Relaxed surfaces of PbSr3O4 (Pm-3m)

Miller indices refer to the conventional cell with roughly a = 5.2 Å. A slab's termination, or an adsorbate's site, needn't be the most stable one. Unless it was free, the lattice is the bulk crystal's, which may come from another functional.

A (100) slab (12 O, 3 Pb and 9 Sr atoms), relaxed in r2SCAN with the first 8 atoms held:
24
Lattice="5.1694 0 0 0 5.1694 0 0 0 28.3235" pbc="T T F"
Pb 0 0 12.869
O 2.585 0 12.869
O 0 2.585 12.869
Sr 2.585 2.585 12.869
O 0 0 15.454
Sr 2.585 0 15.454
Sr 0 2.585 15.454
O 2.585 2.585 15.454
Pb 0 0 7.675
Sr 2.585 2.585 7.679
O 2.585 0 7.849
O 0 2.585 7.849
O 0 0 10.038
Sr 2.585 0 10.241
Sr 0 2.585 10.241
O 2.585 2.585 10.311
Sr 2.585 2.585 18.036
Pb 0 0 18.106
O 2.585 0 18.114
O 0 2.585 18.114
O 2.585 2.585 20.53
O 0 0 20.587
Sr 2.585 0 20.59
Sr 0 2.585 20.59

A (110) slab (12 O, 3 Pb and 9 Sr atoms), relaxed in r2SCAN with the first 12 atoms held:
24
Lattice="5.1694 0 0 0 7.3106 0 0 0 26.366" pbc="T T F"
O 0 1.828 11.355
Sr 2.585 1.828 11.355
O 0 5.483 11.355
Sr 2.585 5.483 11.355
Pb 0 0 13.183
O 2.585 0 13.183
Sr 0 3.655 13.183
O 2.585 3.655 13.183
O 0 1.828 15.011
Sr 2.585 1.828 15.011
O 0 5.483 15.011
Sr 2.585 5.483 15.011
Sr 2.585 5.57 7.891
O 0 5.587 7.982
Pb 0 3.854 9.465
Sr 0 0.088 9.598
O 2.585 3.892 9.558
O 2.585 7.223 9.613
Sr 0 0.088 16.768
O 2.585 3.892 16.808
O 2.585 7.223 16.753
Pb 0 3.854 16.901
O 0 5.587 18.384
Sr 2.585 5.57 18.475

A (310) slab (28 O, 7 Pb and 21 Sr atoms), relaxed in r2SCAN with the first 20 atoms held:
56
Lattice="5.1694 0 0 0 16.3471 0 0 0 26.843" pbc="T T F"
Pb 0 1.635 11.787
O 2.585 1.635 11.787
Sr 0 9.808 11.787
O 2.585 9.808 11.787
O 0 7.356 12.604
Sr 2.585 7.356 12.604
O 0 15.53 12.604
Sr 2.585 15.53 12.604
Sr 0 4.904 13.421
O 2.585 4.904 13.421
Pb 0 13.078 13.421
O 2.585 13.078 13.421
O 0 2.452 14.239
Sr 2.585 2.452 14.239
O 0 10.626 14.239
Sr 2.585 10.626 14.239
Sr 0 0 15.056
O 2.585 0 15.056
Pb 0 8.174 15.056
O 2.585 8.174 15.056
Sr 2.585 13.651 7.778
O 0 13.632 7.876
Pb 0 11.479 8.512
O 2.585 3.124 8.724
Sr 0 3.182 8.653
O 2.585 11.5 8.68
O 0 0.87 9.335
Sr 2.585 0.895 9.434
Sr 2.585 9.016 9.359
O 0 8.827 9.587
O 2.585 14.681 10.018
Sr 0 14.793 10.045
Pb 0 6.689 10.155
O 2.585 6.729 10.308
O 0 12.17 10.756
Sr 2.585 4.204 10.877
O 0 3.951 11.011
Sr 2.585 12.26 10.997
Sr 2.585 5.697 15.839
O 0 13.83 15.929
O 0 5.583 15.986
Sr 2.585 13.805 15.956
O 2.585 11.303 16.552
Sr 0 11.391 16.665
Pb 0 3.367 16.939
O 2.585 3.38 16.949
O 0 9.008 17.374
Sr 2.585 9.01 17.421
O 0 0.4 17.499
Sr 2.585 0.728 17.465
O 2.585 14.852 18.06
O 2.585 6.591 18.208
Sr 0 6.664 18.245
Pb 0 14.714 18.243
O 0 4.403 19.049
Sr 2.585 4.391 19.13

A (210) slab (20 O, 5 Pb and 15 Sr atoms), relaxed in r2SCAN with the first 16 atoms held:
40
Lattice="5.1694 0 0 0 11.5591 0 0 0 25.8032" pbc="T T F"
Pb 0 2.312 11.168
O 2.585 2.312 11.168
O 0 8.091 11.168
Sr 2.585 8.091 11.168
O 0 0 12.324
Sr 2.585 0 12.324
Sr 0 5.78 12.324
O 2.585 5.78 12.324
O 0 3.468 13.48
Sr 2.585 3.468 13.48
Pb 0 9.247 13.48
O 2.585 9.247 13.48
Sr 0 1.156 14.635
O 2.585 1.156 14.635
O 0 6.935 14.635
Sr 2.585 6.935 14.635
Sr 0 3.411 7.835
Sr 2.585 9.129 7.798
O 2.585 3.375 7.912
O 0 9.1 7.926
O 0 1.225 8.828
Sr 2.585 1.268 8.938
Pb 0 7.087 8.882
O 2.585 7.133 8.975
Sr 2.585 4.703 9.928
O 2.585 10.395 9.884
Sr 0 10.527 9.937
O 0 4.505 10.042
Sr 2.585 10.398 15.913
Pb 0 4.715 15.997
O 2.585 4.734 16.005
O 0 10.495 15.987
O 2.585 8.006 16.827
Sr 2.585 2.27 16.908
Sr 0 8.151 16.89
O 0 2.044 16.962
O 2.585 0.172 17.84
O 0 5.993 17.932
Pb 0 0.125 18.055
Sr 2.585 6.015 18.061
